Relaxed crystal structures

Y4TiN5 (I4), relaxed in r2SCAN:
{"group": "I4", "cell": {"a": 7.494, "c": 4.871}, "sites": [["Y", "8c", 0.1029, 0.3002, 0], ["Ti", "2a", 0, 0, 0.5471], ["N", "2a", 0, 0, -0.0611], ["N", "8c", 0.0933, 0.2812, 0.5027]]}

Y4TiN5 (I4), relaxed in r2SCANh:
{"group": "I4", "cell": {"a": 7.478, "c": 4.865}, "sites": [["Y", "8c", 0.103, 0.3004, 0], ["Ti", "2a", 0, 0, 0.5482], ["N", "2a", 0, 0, -0.0617], ["N", "8c", 0.0931, 0.2804, 0.5027]]}
